Relaxed structures from a DFT study of Ti on Si's site at the Si core of the basal 30° Shockley partial in SiC (P63mc)

They can include metastable forms and reference structures, such as a clean host or a free molecule. Learned potentials proposed many of the starting structures, and made any amorphous part.

The defect in the dipole's cell (C448Si447Ti), relaxed in r2SCAN:
896
Lattice="19.1785 -20.1684 -0.681 18.2296 20.1684 0.7312 0 0 12.3107" pbc="T T T"
Si 11.87 0.265 0.047
Si 20.818 -2.198 0.134
C 15.396 -0.33 0.087
C 17.267 -17.959 0.192
Si 20.833 -17.334 0.195
C 20.885 -15.444 0.248
C 20.897 -5.352 0.243
Si 19.105 -4.728 0.23
C 19.052 -2.833 0.159
C 24.432 -2.8 0.186
Si 15.492 -2.219 0.194
Si 26.208 -2.137 0.197
C 15.549 -15.436 0.285
Si 19.111 -14.81 0.26
C 19.138 -12.913 0.291
C 24.508 -12.926 0.315
Si 15.58 -12.288 0.325
Si 20.923 -12.287 0.291
C 15.589 -10.403 0.325
C 20.931 -10.396 0.303
Si 17.366 -9.771 0.302
Si 22.714 -9.762 0.324
C 17.36 -7.878 0.285
C 22.706 -7.86 0.318
Si 15.58 -7.26 0.299
Si 20.918 -7.243 0.284
C 15.562 -5.375 0.272
Si 13.781 -4.755 0.312
Si 24.474 -4.696 0.279
C 13.742 -2.862 0.276
Si 10.25 -2.318 0.337
C 13.8 -12.904 0.364
C 10.254 -10.39 0.427
C 26.291 -10.403 0.385
Si 12.033 -9.773 0.376
C 12.031 -7.892 0.356
Si 10.251 -7.285 0.417
Si 26.286 -7.211 0.393
C 10.248 -5.413 0.421
C 26.281 -5.299 0.359
Si 28.074 -9.768 0.451
C 28.068 -7.855 0.477
Si 8.478 -4.784 0.496
Si 29.896 -4.699 0.544
C 8.486 -2.906 0.535
C 31.674 -5.351 0.597
C 29.94 -2.802 0.604
Si 8.668 0.248 0.592
C 3.219 -2.845 0.666
Si 4.998 -2.221 0.65
Si 31.753 -2.193 0.69
C 5.073 -0.327 0.748
C 31.879 -0.298 0.837
Si 3.325 0.312 0.777
Si 35.419 0.319 0.838
Si 30.141 0.343 0.91
C 3.425 2.203 0.873
Si 7.052 2.788 0.938
C 8.849 2.115 0.989
C 30.2 2.241 1.025
Si 33.737 2.844 0.961
C 7.093 4.685 0.996
Si 5.306 5.339 0.964
Si 7.118 7.86 1.041
Si 28.478 2.971 1.142
Si 10.703 5.296 1.123
Si 32.013 5.374 1.069
C 10.698 7.211 1.124
C 28.487 4.827 1.163
Si 26.707 5.42 1.24
C 26.704 7.298 1.232
Si 12.478 7.853 1.206
Si 28.482 7.905 1.172
C 12.468 9.753 1.216
Si 24.925 10.399 1.228
C 24.928 12.281 1.223
Si 12.474 12.923 1.248
C 24.998 2.252 1.315
C 12.501 4.683 1.259
C 23.182 4.753 1.322
Si 16.079 5.349 1.328
Si 21.404 5.373 1.343
C 16.055 7.246 1.284
C 21.383 7.265 1.309
Si 17.829 7.876 1.304
Si 23.153 7.897 1.284
C 17.819 9.765 1.292
C 23.149 9.777 1.266
Si 14.251 10.39 1.262
Si 19.597 10.399 1.292
C 14.255 12.291 1.282
C 19.604 12.292 1.3
Si 17.828 12.915 1.308
Si 23.158 12.909 1.27
C 17.853 14.804 1.339
C 23.174 14.792 1.301
Si 16.081 15.437 1.339
Si 21.41 15.431 1.337
Si 25.073 0.353 1.437
C 14.343 2.189 1.423
C 19.707 2.216 1.428
Si 12.527 2.786 1.354
Si 17.919 2.837 1.427
Si 23.223 2.865 1.372
C 17.867 4.726 1.359
C 16.132 17.332 1.4
Si 17.921 17.962 1.417
C 23.342 -0.297 1.526
Si 19.807 0.321 1.535
C 18.001 19.857 1.495
C 18.06 -0.321 1.575
Si 14.453 0.298 1.601
C 19.929 -17.963 1.718
Si 18.164 -17.331 1.738
C 16.394 -2.846 1.732
C 21.73 -2.821 1.695
Si 18.15 -2.209 1.686
Si 23.501 -2.181 1.689
C 12.664 -0.352 1.695
C 18.212 -15.441 1.792
Si 16.442 -14.806 1.823
Si 21.792 -14.815 1.793
C 21.82 -12.915 1.812
Si 18.247 -12.29 1.833
Si 23.611 -12.294 1.849
C 18.257 -10.401 1.84
Si 20.037 -9.765 1.837
C 14.692 -7.879 1.847
C 20.029 -7.87 1.824
Si 18.246 -7.251 1.816
C 18.225 -5.364 1.781
C 23.582 -5.334 1.82
Si 16.441 -4.738 1.793
Si 21.783 -4.716 1.775
C 27.207 -2.721 1.816
Si 12.828 -2.234 1.808
C 16.465 -12.913 1.853
Si 12.916 -12.275 1.912
C 12.924 -10.397 1.906
C 23.611 -10.396 1.869
Si 14.698 -9.77 1.866
Si 25.396 -9.76 1.914
C 25.389 -7.848 1.921
Si 12.911 -7.265 1.883
Si 23.598 -7.23 1.862
C 12.893 -5.379 1.867
Si 11.113 -4.758 1.944
Si 27.192 -4.654 1.904
Si 9.362 -9.774 1.975
C 9.361 -7.898 1.962
Si 7.588 -7.276 2.022
Si 28.968 -7.224 2.034
C 7.597 -5.4 2.045
C 11.067 -2.832 1.951
C 28.977 -5.318 2.051
Si 5.838 -4.75 2.105
Si 7.665 -2.259 2.117
Si 29.052 -2.16 2.144
Si 32.582 -4.723 2.16
C 5.876 -2.856 2.163
C 32.632 -2.826 2.228
Si 2.347 -2.209 2.216
C 7.827 -0.367 2.195
Si 34.431 -2.202 2.266
C 2.419 -0.314 2.293
Si 0.665 0.316 2.315
Si 6.026 0.287 2.277
Si 27.635 0.55 2.347
C 34.519 -0.308 2.365
Si 32.761 0.328 2.402
C 6.126 2.175 2.445
Si 4.344 2.82 2.429
C 29.273 -0.294 2.455
C 32.842 2.218 2.495
C 4.396 4.714 2.487
Si 9.783 2.727 2.62
Si 31.09 2.86 2.566
C 9.796 4.645 2.625
C 31.121 4.749 2.613
Si 8.006 5.309 2.559
C 8.019 7.221 2.582
C 27.619 2.369 2.705
Si 29.366 5.418 2.694
C 29.37 7.296 2.702
Si 9.801 7.85 2.651
C 9.792 9.755 2.68
Si 11.573 10.393 2.746
Si 25.851 2.918 2.825
C 25.826 4.791 2.798
Si 13.398 5.329 2.8
Si 24.053 5.397 2.845
C 13.379 7.231 2.761
C 24.041 7.282 2.821
Si 15.157 7.866 2.811
Si 20.494 7.884 2.846
Si 25.815 7.904 2.777
C 15.146 9.759 2.807
C 20.486 9.77 2.83
C 25.813 9.778 2.759
Si 16.927 10.394 2.829
Si 22.262 10.403 2.809
C 11.572 12.3 2.772
C 16.933 12.291 2.842
C 22.267 12.291 2.811
Si 15.154 12.915 2.831
Si 20.495 12.915 2.839
C 11.609 2.135 2.897
C 22.356 2.23 2.93
C 15.193 4.713 2.868
C 20.528 4.736 2.894
Si 18.746 5.361 2.89
C 18.722 7.255 2.85
C 15.179 14.807 2.862
C 20.517 14.802 2.87
Si 18.749 15.435 2.888
C 18.795 17.329 2.946
C 26.054 -0.247 2.99
Si 22.446 0.335 3.047
C 17.039 2.206 2.976
Si 15.241 2.824 2.95
Si 20.577 2.848 2.953
C 15.405 -0.334 3.132
C 20.699 -0.311 3.093
Si 17.151 0.31 3.089
C 19.05 -2.833 3.239
Si 20.815 -2.198 3.214
C 17.266 -17.96 3.267
Si 20.834 -17.338 3.268
C 20.885 -15.451 3.319
Si 19.111 -14.813 3.336
Si 20.927 -12.29 3.346
C 15.562 -5.375 3.346
C 20.896 -5.351 3.321
Si 19.104 -4.728 3.308
C 13.743 -2.867 3.333
C 24.449 -2.786 3.262
Si 15.492 -2.222 3.259
Si 26.236 -2.117 3.281
Si 11.793 0.254 3.295
C 15.547 -15.436 3.36
C 13.795 -12.904 3.437
C 19.138 -12.916 3.367
C 24.524 -12.923 3.382
Si 15.57 -12.287 3.393
C 15.587 -10.402 3.397
C 20.931 -10.398 3.378
Si 17.364 -9.77 3.378
Si 22.715 -9.763 3.402
C 12.032 -7.892 3.434
C 17.359 -7.878 3.36
C 22.705 -7.861 3.397
Si 15.58 -7.26 3.376
Si 20.917 -7.241 3.361
C 26.284 -5.299 3.435
Si 13.782 -4.757 3.384
Si 24.48 -4.688 3.355
C 10.254 -10.389 3.505
C 26.294 -10.402 3.461
Si 12.034 -9.774 3.452
Si 28.076 -9.767 3.528
Si 10.252 -7.287 3.486
Si 26.288 -7.211 3.469
C 10.247 -5.416 3.492
C 28.07 -7.855 3.554
Si 8.476 -4.791 3.584
Si 29.894 -4.7 3.626
C 8.474 -2.917 3.646
Si 10.229 -2.317 3.598
C 31.673 -5.351 3.675
C 3.22 -2.844 3.737
C 29.936 -2.804 3.694
Si 4.999 -2.222 3.719
Si 31.748 -2.188 3.775
C 5.083 -0.327 3.792
Si 3.329 0.311 3.833
Si 8.595 0.262 3.841
C 31.859 -0.294 3.933
Si 35.421 0.319 3.915
C 3.428 2.2 3.947
Si 30.101 0.352 4.006
Si 7.039 2.802 4.023
Si 33.736 2.844 4.037
Si 5.307 5.343 4.041
C 8.815 2.138 4.085
C 30.203 2.24 4.109
C 7.088 4.694 4.074
Si 32.013 5.374 4.145
Si 7.126 7.861 4.113
C 10.219 -0.507 4.16
Si 28.473 2.928 4.229
C 28.484 4.803 4.244
Si 10.703 5.297 4.197
C 10.695 7.212 4.2
Si 28.483 7.907 4.25
C 12.506 4.688 4.33
Si 26.71 5.415 4.319
C 26.706 7.295 4.309
Si 12.477 7.852 4.283
C 12.468 9.753 4.294
C 23.149 9.777 4.343
Si 14.251 10.39 4.339
Si 24.925 10.4 4.305
C 24.928 12.282 4.3
Si 12.474 12.923 4.326
Si 23.158 12.909 4.345
C 24.997 2.261 4.39
Si 12.539 2.796 4.426
Si 23.224 2.866 4.447
C 17.865 4.725 4.437
C 23.181 4.754 4.399
Si 16.078 5.348 4.406
Si 21.404 5.373 4.42
C 16.054 7.245 4.362
C 21.383 7.265 4.387
Si 17.829 7.876 4.382
Si 23.153 7.897 4.361
C 17.819 9.765 4.37
Si 19.597 10.399 4.37
C 14.255 12.291 4.36
C 19.604 12.292 4.378
Si 17.828 12.915 4.386
C 17.853 14.804 4.418
C 23.174 14.793 4.373
Si 16.082 15.437 4.417
Si 21.41 15.431 4.412
Si 25.112 0.37 4.497
C 14.359 2.191 4.495
C 19.704 2.215 4.507
Si 17.916 2.835 4.506
C 16.133 17.333 4.477
Si 17.922 17.963 4.495
C 23.363 -0.289 4.587
Si 19.797 0.32 4.615
C 18.002 19.859 4.575
C 18.042 -0.32 4.656
Si 14.538 0.297 4.663
C 19.932 -17.958 4.798
Si 18.163 -17.335 4.814
C 21.885 -12.955 4.799
C 16.383 -2.842 4.811
C 21.734 -2.819 4.77
Si 18.143 -2.209 4.765
Si 23.506 -2.173 4.762
C 12.848 -0.367 4.751
C 18.207 -15.449 4.864
Si 16.438 -14.806 4.898
Si 21.803 -14.824 4.852
C 16.444 -12.912 4.92
Si 18.222 -12.291 4.901
Si 23.632 -12.294 4.916
C 18.254 -10.401 4.916
C 23.616 -10.396 4.946
Si 14.704 -9.777 4.944
Si 20.034 -9.76 4.911
C 14.704 -7.893 4.925
C 20.025 -7.863 4.897
Si 18.243 -7.249 4.893
Si 23.601 -7.227 4.937
C 12.927 -5.418 4.944
C 18.22 -5.361 4.859
C 23.584 -5.332 4.893
Si 16.435 -4.736 4.871
Si 21.784 -4.716 4.852
C 27.198 -2.731 4.897
Si 12.874 -2.261 4.881
Si 12.918 -12.274 4.99
C 12.925 -10.396 4.984
Si 25.4 -9.758 4.991
C 9.364 -7.89 5.04
C 25.392 -7.846 4.997
Si 12.929 -7.286 4.961
Si 11.153 -4.838 5.018
Si 27.189 -4.658 4.982
C 11.168 -3.009 5.02
Si 9.364 -9.77 5.053
Si 7.587 -7.278 5.101
Si 28.967 -7.225 5.112
C 7.589 -5.405 5.125
C 28.974 -5.322 5.13
Si 5.828 -4.756 5.183
Si 32.583 -4.724 5.237
C 5.843 -2.869 5.243
Si 7.602 -2.252 5.199
Si 29.022 -2.148 5.223
C 32.637 -2.829 5.303
Si 2.354 -2.209 5.293
Si 34.433 -2.202 5.343
C 7.616 -0.359 5.295
C 2.437 -0.313 5.37
C 34.526 -0.308 5.44
Si 0.674 0.318 5.394
Si 5.93 0.301 5.368
C 29.161 -0.263 5.516
Si 32.773 0.33 5.471
C 6.104 2.186 5.525
Si 4.338 2.827 5.509
C 32.847 2.22 5.573
Si 31.094 2.863 5.64
C 4.398 4.712 5.564
Si 8.007 5.31 5.636
Si 9.802 2.74 5.687
C 9.801 4.652 5.702
C 31.124 4.751 5.691
C 8.015 7.222 5.662
Si 9.799 7.849 5.731
C 27.59 2.373 5.778
Si 29.369 5.421 5.763
C 13.377 7.229 5.839
C 29.373 7.297 5.777
C 9.791 9.755 5.757
C 25.815 9.78 5.836
Si 11.573 10.392 5.823
C 10.245 -0.516 5.899
Si 25.836 2.929 5.899
C 15.191 4.712 5.948
C 25.82 4.798 5.877
Si 13.396 5.325 5.881
Si 24.05 5.401 5.922
C 18.722 7.255 5.928
C 24.04 7.285 5.898
Si 15.156 7.865 5.889
Si 20.494 7.885 5.924
Si 25.816 7.905 5.854
C 15.145 9.758 5.884
C 20.486 9.771 5.907
Si 16.927 10.394 5.907
Si 22.262 10.403 5.887
C 11.571 12.3 5.85
C 16.933 12.29 5.92
C 22.269 12.292 5.889
Si 15.154 12.915 5.908
Si 20.496 12.915 5.917
C 15.18 14.806 5.94
C 20.518 14.803 5.948
C 25.947 -0.285 6.046
C 11.64 2.154 5.956
C 22.36 2.23 6.007
Si 15.237 2.823 6.031
Si 20.579 2.847 6.03
C 20.529 4.736 5.971
Si 18.747 5.361 5.967
Si 18.75 15.436 5.966
C 18.798 17.331 6.023
Si 22.457 0.336 6.114
Si 27.589 0.554 6.142
C 17.036 2.206 6.058
C 15.396 -0.33 6.243
C 20.708 -0.311 6.166
Si 11.87 0.265 6.202
Si 17.146 0.311 6.187
C 17.267 -17.96 6.347
C 19.052 -2.833 6.314
C 24.432 -2.799 6.341
Si 15.491 -2.218 6.349
Si 20.818 -2.199 6.289
Si 20.833 -17.325 6.35
C 15.549 -15.434 6.441
C 20.885 -15.416 6.403
Si 19.082 -14.822 6.415
C 19.005 -12.957 6.447
Ti 20.919 -12.346 6.445
C 17.361 -7.878 6.44
Si 20.919 -7.247 6.44
C 15.561 -5.375 6.427
C 20.897 -5.354 6.398
Si 19.105 -4.728 6.385
Si 24.474 -4.695 6.434
C 13.742 -2.862 6.431
Si 26.208 -2.137 6.352
C 13.798 -12.904 6.519
C 24.509 -12.929 6.47
Si 15.575 -12.289 6.48
C 15.589 -10.404 6.481
C 26.292 -10.403 6.54
C 20.934 -10.32 6.46
Si 12.034 -9.774 6.531
Si 17.366 -9.772 6.458
Si 22.723 -9.754 6.48
C 12.032 -7.892 6.512
C 22.715 -7.852 6.474
Si 15.581 -7.26 6.454
Si 26.287 -7.21 6.548
C 26.282 -5.299 6.514
Si 13.781 -4.756 6.467
Si 10.25 -2.318 6.492
C 10.255 -10.391 6.582
Si 28.075 -9.768 6.607
C 28.069 -7.855 6.633
Si 10.252 -7.285 6.573
C 10.249 -5.413 6.577
Si 8.479 -4.785 6.651
Si 29.896 -4.699 6.699
C 8.487 -2.907 6.691
Si 8.668 0.247 6.747
C 31.674 -5.351 6.752
C 3.219 -2.844 6.821
C 29.94 -2.802 6.759
Si 4.997 -2.221 6.805
Si 31.753 -2.192 6.845
C 5.073 -0.326 6.904
Si 3.323 0.314 6.932
C 31.879 -0.297 6.992
Si 35.419 0.319 6.993
C 3.424 2.206 7.029
Si 30.142 0.344 7.066
C 8.85 2.114 7.145
Si 7.053 2.786 7.093
Si 33.737 2.845 7.117
Si 5.308 5.335 7.12
C 30.201 2.242 7.181
C 7.095 4.684 7.151
Si 32.013 5.374 7.225
Si 7.12 7.86 7.196
Si 28.479 2.971 7.297
C 28.488 4.827 7.318
Si 10.702 5.296 7.278
C 10.695 7.212 7.28
Si 28.484 7.905 7.328
C 12.5 4.683 7.414
Si 26.708 5.421 7.396
C 16.054 7.246 7.439
C 26.706 7.298 7.387
Si 12.476 7.853 7.362
Si 23.153 7.897 7.44
C 12.467 9.753 7.372
C 17.819 9.765 7.448
C 23.149 9.777 7.421
Si 14.251 10.39 7.417
Si 19.597 10.399 7.448
Si 24.925 10.399 7.383
C 14.255 12.291 7.437
C 24.928 12.281 7.378
Si 12.474 12.923 7.404
Si 23.158 12.909 7.425
C 24.998 2.252 7.471
Si 12.526 2.786 7.51
Si 23.223 2.865 7.527
C 17.867 4.726 7.514
C 23.182 4.753 7.477
Si 16.079 5.349 7.483
Si 21.404 5.373 7.498
C 21.384 7.265 7.465
Si 17.829 7.876 7.46
C 19.604 12.293 7.455
Si 17.828 12.915 7.464
C 17.853 14.805 7.495
C 23.174 14.792 7.456
Si 16.081 15.438 7.494
Si 21.41 15.431 7.492
Si 25.073 0.353 7.592
C 14.342 2.189 7.578
C 19.707 2.216 7.584
Si 17.919 2.837 7.583
C 16.132 17.333 7.555
Si 17.922 17.963 7.572
C 18.06 -0.321 7.73
C 23.342 -0.297 7.682
Si 19.807 0.321 7.69
C 18.002 19.859 7.65
Si 18.15 -2.21 7.842
Si 23.501 -2.181 7.845
C 12.664 -0.352 7.85
Si 14.453 0.298 7.756
C 19.93 -17.957 7.874
Si 18.162 -17.335 7.897
C 18.224 -5.362 7.936
Si 16.44 -4.738 7.948
Si 21.782 -4.717 7.931
C 16.393 -2.845 7.888
C 21.73 -2.822 7.851
C 18.207 -15.45 7.956
Si 16.438 -14.806 7.983
Si 21.807 -14.826 7.974
C 16.446 -12.913 8.022
Si 18.223 -12.291 8.001
Si 23.633 -12.293 8.021
C 18.255 -10.401 7.997
C 23.616 -10.395 8.027
Si 14.699 -9.771 8.023
Si 20.034 -9.759 8
C 14.693 -7.88 8.003
C 20.026 -7.862 7.987
Si 12.912 -7.266 8.039
Si 18.245 -7.249 7.974
Si 23.601 -7.226 8.018
C 12.893 -5.379 8.023
C 23.583 -5.331 7.976
C 27.207 -2.721 7.972
Si 12.828 -2.234 7.963
C 21.887 -12.956 8.088
Si 12.918 -12.275 8.07
C 12.925 -10.398 8.062
Si 9.363 -9.774 8.13
Si 25.4 -9.758 8.071
C 9.361 -7.898 8.117
C 25.391 -7.846 8.077
Si 11.113 -4.758 8.099
Si 27.192 -4.654 8.06
C 11.067 -2.832 8.106
Si 7.588 -7.276 8.177
Si 28.968 -7.223 8.19
C 7.597 -5.4 8.2
C 28.976 -5.318 8.207
Si 5.838 -4.75 8.26
Si 32.582 -4.723 8.315
C 5.876 -2.856 8.319
Si 7.665 -2.26 8.272
Si 29.052 -2.16 8.3
C 32.632 -2.826 8.383
Si 2.347 -2.208 8.371
Si 34.431 -2.202 8.422
C 7.827 -0.368 8.35
C 2.419 -0.313 8.448
Si 6.027 0.286 8.432
C 34.52 -0.307 8.521
Si 0.666 0.319 8.47
Si 27.635 0.55 8.503
C 29.274 -0.293 8.611
Si 32.761 0.329 8.558
C 6.128 2.172 8.6
Si 4.348 2.815 8.586
C 4.404 4.705 8.644
C 32.843 2.219 8.651
Si 31.09 2.861 8.722
Si 8.005 5.309 8.715
C 8.015 7.222 8.741
Si 9.783 2.727 8.775
C 9.795 4.645 8.781
C 31.122 4.75 8.77
Si 29.367 5.418 8.85
Si 9.798 7.85 8.809
C 9.791 9.755 8.835
C 27.619 2.369 8.86
C 13.378 7.231 8.916
C 29.372 7.296 8.859
Si 25.816 7.904 8.932
C 25.814 9.777 8.914
Si 11.573 10.392 8.901
C 11.571 12.3 8.928
Si 25.851 2.918 8.98
C 15.193 4.713 9.023
C 20.528 4.736 9.049
C 25.826 4.791 8.953
Si 13.398 5.329 8.955
Si 18.746 5.361 9.045
Si 24.053 5.397 9
C 18.722 7.255 9.005
C 24.042 7.282 8.976
Si 15.157 7.866 8.966
Si 20.494 7.884 9.001
C 15.146 9.759 8.962
C 20.486 9.771 8.985
Si 16.927 10.394 8.984
Si 22.262 10.403 8.965
C 16.933 12.291 8.998
C 22.267 12.291 8.966
Si 15.154 12.915 8.986
Si 20.495 12.915 8.994
C 15.179 14.807 9.018
C 20.517 14.802 9.025
Si 18.749 15.436 9.043
C 26.054 -0.247 9.145
C 11.609 2.135 9.052
C 17.039 2.206 9.131
C 22.356 2.23 9.086
Si 15.241 2.824 9.106
Si 20.577 2.848 9.108
C 18.795 17.33 9.101
C 20.7 -0.311 9.248
Si 17.151 0.311 9.244
Si 22.446 0.335 9.202
C 15.405 -0.334 9.287
C 17.266 -17.961 9.426
Si 20.834 -17.338 9.429
C 19.05 -2.833 9.395
C 24.449 -2.786 9.418
Si 15.492 -2.222 9.414
Si 20.815 -2.198 9.369
Si 26.237 -2.117 9.436
C 20.885 -15.45 9.487
C 15.547 -15.436 9.52
Si 19.111 -14.813 9.493
C 19.138 -12.916 9.525
Si 20.927 -12.289 9.545
C 20.932 -10.397 9.539
Si 17.364 -9.77 9.536
C 17.359 -7.878 9.517
Si 15.58 -7.26 9.532
Si 20.917 -7.24 9.52
C 15.562 -5.375 9.502
C 20.897 -5.35 9.478
Si 13.782 -4.757 9.54
Si 19.104 -4.727 9.464
Si 24.48 -4.688 9.512
C 13.743 -2.867 9.488
Si 11.793 0.254 9.451
C 13.795 -12.904 9.601
C 24.524 -12.923 9.559
Si 15.57 -12.287 9.563
C 15.587 -10.403 9.557
C 26.294 -10.402 9.619
Si 12.034 -9.774 9.607
Si 22.715 -9.762 9.558
C 12.032 -7.892 9.589
C 22.706 -7.861 9.551
Si 10.252 -7.287 9.641
Si 26.288 -7.21 9.625
C 10.247 -5.416 9.647
C 26.284 -5.299 9.591
C 10.254 -10.389 9.661
Si 28.076 -9.767 9.685
C 28.07 -7.854 9.71
Si 8.476 -4.79 9.74
C 31.673 -5.351 9.83
Si 29.894 -4.7 9.782
C 8.474 -2.917 9.801
C 29.936 -2.803 9.849
Si 10.229 -2.316 9.753
C 3.22 -2.844 9.892
Si 4.999 -2.222 9.875
Si 31.748 -2.188 9.93
C 5.083 -0.327 9.947
Si 3.329 0.311 9.99
Si 8.595 0.262 9.996
C 31.859 -0.294 10.088
Si 35.421 0.319 10.072
C 3.428 2.2 10.104
Si 30.101 0.352 10.161
C 8.815 2.138 10.241
Si 7.039 2.802 10.179
Si 33.736 2.844 10.195
C 7.087 4.694 10.232
Si 5.307 5.344 10.2
C 10.219 -0.507 10.315
C 30.203 2.24 10.265
Si 32.013 5.374 10.303
Si 7.126 7.862 10.28
Si 28.473 2.928 10.384
C 28.484 4.803 10.4
Si 10.703 5.297 10.352
C 10.695 7.212 10.356
Si 12.477 7.852 10.439
Si 28.483 7.907 10.406
C 12.468 9.753 10.449
C 24.997 2.262 10.545
C 12.506 4.688 10.485
Si 26.71 5.415 10.474
C 16.054 7.245 10.517
C 21.383 7.265 10.542
C 26.706 7.295 10.465
Si 17.829 7.876 10.537
Si 23.153 7.897 10.517
C 17.819 9.765 10.525
C 23.149 9.777 10.498
Si 14.251 10.39 10.495
Si 19.597 10.399 10.525
Si 24.925 10.4 10.46
C 14.255 12.291 10.515
C 19.604 12.292 10.533
C 24.928 12.282 10.455
Si 12.474 12.923 10.482
Si 17.828 12.915 10.542
Si 23.158 12.909 10.5
C 23.174 14.793 10.529
Si 12.539 2.796 10.581
Si 23.224 2.866 10.602
C 17.865 4.725 10.592
C 23.181 4.754 10.554
Si 16.078 5.348 10.561
Si 21.404 5.373 10.575
C 17.853 14.804 10.573
Si 16.082 15.437 10.572
Si 21.41 15.431 10.567
C 16.133 17.333 10.633
Si 17.922 17.963 10.65
C 23.363 -0.288 10.742
Si 25.113 0.37 10.653
C 14.359 2.191 10.65
C 19.704 2.215 10.662
Si 17.916 2.835 10.661
C 18.002 19.859 10.729
C 18.042 -0.32 10.811
Si 14.538 0.297 10.818
Si 19.797 0.32 10.77
C 21.735 -2.818 10.926
Si 18.143 -2.208 10.92
Si 23.506 -2.173 10.917
C 12.848 -0.367 10.906
C 19.931 -17.964 10.954
Si 18.165 -17.332 10.973
C 18.213 -15.442 11.027
Si 21.789 -14.81 11.033
C 18.222 -5.363 11.014
C 23.583 -5.334 11.05
Si 16.436 -4.737 11.026
Si 21.785 -4.714 11.008
C 16.383 -2.842 10.966
Si 12.874 -2.261 11.037
Si 16.442 -14.806 11.058
C 16.465 -12.912 11.089
C 21.818 -12.913 11.077
Si 12.917 -12.274 11.148
Si 18.247 -12.29 11.069
Si 23.611 -12.294 11.087
C 12.925 -10.396 11.14
C 18.257 -10.401 11.073
C 23.612 -10.396 11.104
Si 14.703 -9.776 11.101
Si 20.037 -9.765 11.073
Si 25.397 -9.759 11.148
C 14.703 -7.892 11.081
C 20.028 -7.869 11.059
Si 12.928 -7.285 11.117
Si 18.244 -7.251 11.05
Si 23.599 -7.23 11.093
C 12.927 -5.418 11.1
Si 27.189 -4.657 11.138
C 27.198 -2.731 11.053
Si 9.363 -9.77 11.208
C 9.364 -7.89 11.196
C 25.39 -7.847 11.153
Si 11.153 -4.837 11.173
C 11.167 -3.008 11.176
Si 7.587 -7.277 11.256
Si 28.967 -7.225 11.268
C 7.589 -5.405 11.281
C 28.974 -5.321 11.286
Si 5.828 -4.756 11.339
Si 32.583 -4.724 11.392
C 5.843 -2.869 11.398
Si 7.602 -2.251 11.354
Si 2.354 -2.209 11.449
Si 29.022 -2.148 11.379
C 32.637 -2.829 11.459
Si 34.433 -2.203 11.498
C 7.615 -0.357 11.451
C 2.437 -0.314 11.525
Si 0.674 0.315 11.549
Si 5.929 0.303 11.524
C 34.526 -0.308 11.596
Si 32.773 0.329 11.627
C 29.161 -0.263 11.671
C 6.102 2.189 11.68
C 32.846 2.219 11.729
Si 4.334 2.832 11.665
C 4.389 4.722 11.721
Si 9.802 2.74 11.843
Si 31.094 2.862 11.796
C 31.123 4.751 11.847
Si 8.008 5.31 11.793
C 8.019 7.222 11.822
C 27.59 2.372 11.933
C 9.801 4.652 11.858
Si 29.368 5.421 11.919
C 29.372 7.297 11.934
Si 9.801 7.849 11.888
C 9.792 9.755 11.913
C 25.82 4.798 12.032
Si 13.396 5.326 12.036
C 13.378 7.229 11.994
Si 15.156 7.865 12.044
Si 25.815 7.905 12.009
C 15.146 9.758 12.04
C 25.814 9.78 11.991
Si 11.573 10.393 11.979
Si 22.262 10.403 12.042
C 11.572 12.3 12.006
C 22.269 12.292 12.044
C 10.245 -0.515 12.055
C 11.64 2.154 12.112
Si 25.836 2.929 12.055
C 15.192 4.712 12.104
C 20.529 4.736 12.126
Si 18.747 5.361 12.123
Si 24.05 5.401 12.078
C 18.722 7.255 12.083
C 24.04 7.285 12.054
Si 20.494 7.885 12.079
C 20.486 9.771 12.063
Si 16.927 10.394 12.062
C 16.933 12.29 12.075
Si 15.154 12.914 12.064
Si 20.496 12.915 12.072
C 15.18 14.806 12.095
C 20.518 14.803 12.103
Si 18.75 15.436 12.121
C 25.947 -0.285 12.202
C 17.036 2.206 12.213
C 22.36 2.23 12.162
Si 15.237 2.823 12.186
Si 20.579 2.847 12.185
C 18.798 17.331 12.178
C 20.708 -0.311 12.321
Si 17.146 0.311 12.342
Si 22.457 0.336 12.269
Si 27.589 0.554 12.297
